Relaxed structures: F-43m GaAs(100) on I4/mmm Sr3Ti2O7(001)

2 cells of GaAs(100) on 2 of Sr3Ti2O7(001), with [001] along [1-10]; the film is strained by −2.5% and −2.5% in the plane and +2.3% along its normal. The learned potential PET-MAD placed the film on the substrate, for up to three pairs of terminations. DFT then relaxed up to 6 Å on each side of the interface, with the rest of the substrate held and the rest of the film rigid, and the same atoms of each slab alone.

The interface (16 As, 16 Ga, 28 O, 12 Sr and 8 Ti atoms), relaxed in r2SCAN+rVV10:
80
Lattice="3.896 3.896 0 -3.896 3.896 0 0 0 56" pbc="T T F"
O -0.004 3.893 7.362
O 3.892 3.893 7.362
Sr -1.94 1.951 7.563
Sr -1.94 5.848 7.563
O -0.001 1.946 9.311
Ti -3.891 3.898 9.271
O -1.949 3.894 9.311
Ti 0.005 3.898 9.271
O 1.947 3.894 9.311
O -0.001 5.842 9.311
Sr -1.943 1.949 11.294
O -0.002 3.894 11.279
O 3.894 3.894 11.279
Sr -1.943 5.845 11.294
Ti 0 0 13.248
O 0 1.948 13.219
O -1.948 3.896 13.219
Ti 0 3.896 13.248
O 1.948 3.896 13.219
O 0 5.844 13.219
Sr -1.948 1.948 15.016
Sr 1.948 1.948 15.016
O 0 0 15.205
O 0 3.896 15.205
O -1.948 1.948 17.491
O 1.948 1.948 17.491
Sr 0 0 17.68
Sr 0 3.896 17.68
Ti -1.948 1.948 19.448
Ti 1.948 1.948 19.448
O 0 1.948 19.477
O -1.948 3.896 19.477
O 1.948 3.896 19.477
O 0 5.844 19.477
Sr -3.885 3.895 21.435
Sr 0.012 3.897 21.434
O -1.94 5.844 21.406
O 1.921 5.845 21.443
Ti -1.914 1.948 23.34
O -0.025 1.933 23.363
O -1.922 3.875 23.394
O 1.945 3.917 23.39
Ti -1.921 5.844 23.46
O 0.025 5.858 23.456
Sr -3.836 3.893 25.245
Sr 0.06 3.9 25.244
O 1.835 1.951 25.254
O -1.924 1.947 25.502
Ga -1.727 1.948 27.401
As 2.319 3.613 28.13
As -1.577 4.18 28.129
Ga -3.54 3.917 29.636
Ga 0.355 3.877 29.636
As 0.372 1.949 31.096
As 0.396 5.845 31.066
Ga -1.574 1.949 32.528
Ga -1.554 5.845 32.511
As -1.567 3.897 33.961
As 2.329 3.897 33.961
Ga -3.515 3.897 35.406
Ga 0.38 3.897 35.406
As 0.381 1.949 36.85
As 0.38 5.845 36.85
Ga -1.567 1.949 38.295
Ga -1.568 5.845 38.295
As -1.567 3.897 39.74
As 2.329 3.897 39.74
Ga -3.515 3.897 41.184
Ga 0.38 3.897 41.184
As 0.381 1.949 42.629
As 0.38 5.845 42.629
Ga -1.567 1.949 44.074
Ga -1.568 5.845 44.074
As -1.567 3.902 45.509
As 2.329 3.891 45.51
Ga -3.514 3.899 46.986
Ga 0.381 3.896 46.986
As 0.054 1.95 48.517
As 0.709 5.846 48.52
Ga -1.566 5.846 48.635

The strained slab of F-43m GaAs(100) alone (16 As and 16 Ga atoms), relaxed in r2SCAN+rVV10:
32
Lattice="3.896 3.896 0 -3.896 3.896 0 0 0 34.56" pbc="T T F"
Ga -1.572 1.951 6.899
As 2.325 3.573 7.058
As -1.572 4.225 7.057
Ga -3.52 3.898 8.6
Ga 0.376 3.898 8.599
As 0.368 1.95 10.063
As 0.383 5.846 10.063
Ga -1.573 1.951 11.507
Ga -1.573 5.847 11.497
As -1.574 3.899 12.943
As 2.322 3.899 12.943
Ga -3.522 3.899 14.388
Ga 0.374 3.899 14.388
As 0.374 1.951 15.833
As 0.374 5.847 15.833
Ga -1.574 1.951 17.278
Ga -1.574 5.847 17.278
As -1.574 3.899 18.722
As 2.322 3.899 18.722
Ga -3.522 3.899 20.167
Ga 0.374 3.899 20.167
As 0.374 1.951 21.612
As 0.374 5.847 21.612
Ga -1.574 1.951 23.056
Ga -1.574 5.847 23.056
As -1.573 3.904 24.491
As 2.322 3.893 24.492
Ga -3.521 3.901 25.968
Ga 0.374 3.898 25.968
As 0.047 1.952 27.5
As 0.703 5.848 27.503
Ga -1.573 5.848 27.617

The interface (16 As, 16 Ga, 28 O, 12 Sr and 8 Ti atoms), relaxed in r2SCAN+rVV10:
80
Lattice="3.896 3.896 0 -3.896 3.896 0 0 0 57.6" pbc="T T F"
O -0.004 3.893 6.703
O 3.892 3.893 6.703
Sr -1.94 1.951 6.903
Sr -1.94 5.848 6.903
Ti -3.891 3.898 8.612
Ti 0.005 3.898 8.612
O -0.001 1.946 8.651
O -1.949 3.894 8.651
O 1.947 3.894 8.651
O -0.001 5.842 8.651
Sr -1.943 1.949 10.634
O -0.002 3.894 10.619
O 3.894 3.894 10.619
Sr -1.943 5.845 10.634
Ti 0 0 12.588
O 0 1.948 12.559
O -1.948 3.896 12.559
Ti 0 3.896 12.588
O 1.948 3.896 12.559
O 0 5.844 12.559
Sr -1.948 1.948 14.357
Sr 1.948 1.948 14.357
O 0 0 14.545
O 0 3.896 14.545
O -1.948 1.948 16.832
O 1.948 1.948 16.832
Sr 0 0 17.02
Sr 0 3.896 17.02
Ti -1.948 1.948 18.788
O 0 1.948 18.818
Ti 1.948 1.948 18.788
O -1.948 3.896 18.818
O 1.948 3.896 18.818
O 0 5.844 18.818
Sr -0.004 3.896 20.757
Sr 3.892 3.898 20.757
O -1.937 5.842 20.761
O 1.932 5.843 20.764
O -0.007 2.009 22.698
O -2.019 3.893 22.722
O 2.006 3.895 22.72
Ti 1.942 1.947 22.769
O -0.004 5.777 22.756
Ti 1.934 5.843 22.758
Sr -0.012 0.036 24.506
Sr -0.013 3.857 24.507
O -1.898 1.947 24.678
O 1.896 1.949 24.669
As 0.252 5.843 27.113
Ga -1.236 5.838 28.937
Ga 1.676 5.838 28.964
As -1.765 3.901 30.319
As 2.129 3.879 30.319
Ga -3.716 3.908 31.777
Ga 0.18 3.872 31.778
As 0.18 1.942 33.229
As 0.182 5.839 33.211
Ga -1.767 1.942 34.66
Ga -1.767 5.838 34.66
As -1.767 3.89 36.105
As 2.129 3.89 36.105
Ga -3.715 3.89 37.549
Ga 0.181 3.89 37.549
As 0.181 1.942 38.994
As 0.181 5.838 38.994
Ga -1.767 1.942 40.439
Ga -1.767 5.838 40.439
As -1.767 3.89 41.883
As 2.129 3.89 41.883
Ga -3.715 3.89 43.328
Ga 0.181 3.89 43.328
As 0.181 1.942 44.773
As 0.181 5.838 44.773
Ga -1.788 1.945 46.221
Ga -1.748 5.84 46.217
As -1.774 3.894 47.685
As 2.125 3.89 47.682
Ga 0.174 0.461 49.06
Ga 0.176 3.42 49.052
As 0.145 1.945 50.859

The strained slab of F-43m GaAs(100) alone (16 As and 16 Ga atoms), relaxed in r2SCAN+rVV10:
32
Lattice="3.896 3.896 0 -3.896 3.896 0 0 0 38.4" pbc="T T F"
As 0.165 5.809 7.333
Ga -1.3 5.834 9.138
Ga 1.627 5.834 9.141
As -1.787 3.887 10.522
As 2.115 3.886 10.522
Ga -3.732 3.906 11.988
Ga 0.164 3.869 11.983
As 0.163 1.941 13.438
As 0.164 5.834 13.419
Ga -1.784 1.943 14.868
Ga -1.784 5.839 14.868
As -1.784 3.891 16.313
As 2.112 3.891 16.313
Ga -3.733 3.891 17.757
Ga 0.163 3.891 17.757
As 0.164 1.943 19.202
As 0.163 5.839 19.202
Ga -1.784 1.943 20.647
Ga -1.784 5.839 20.647
As -1.784 3.891 22.091
As 2.112 3.891 22.091
Ga -3.733 3.891 23.536
Ga 0.163 3.891 23.536
As 0.164 1.943 24.981
As 0.163 5.839 24.981
Ga -1.805 1.946 26.429
Ga -1.765 5.84 26.425
As -1.792 3.894 27.893
As 2.108 3.891 27.89
Ga 0.157 0.461 29.268
Ga 0.159 3.421 29.26
As 0.128 1.946 31.067
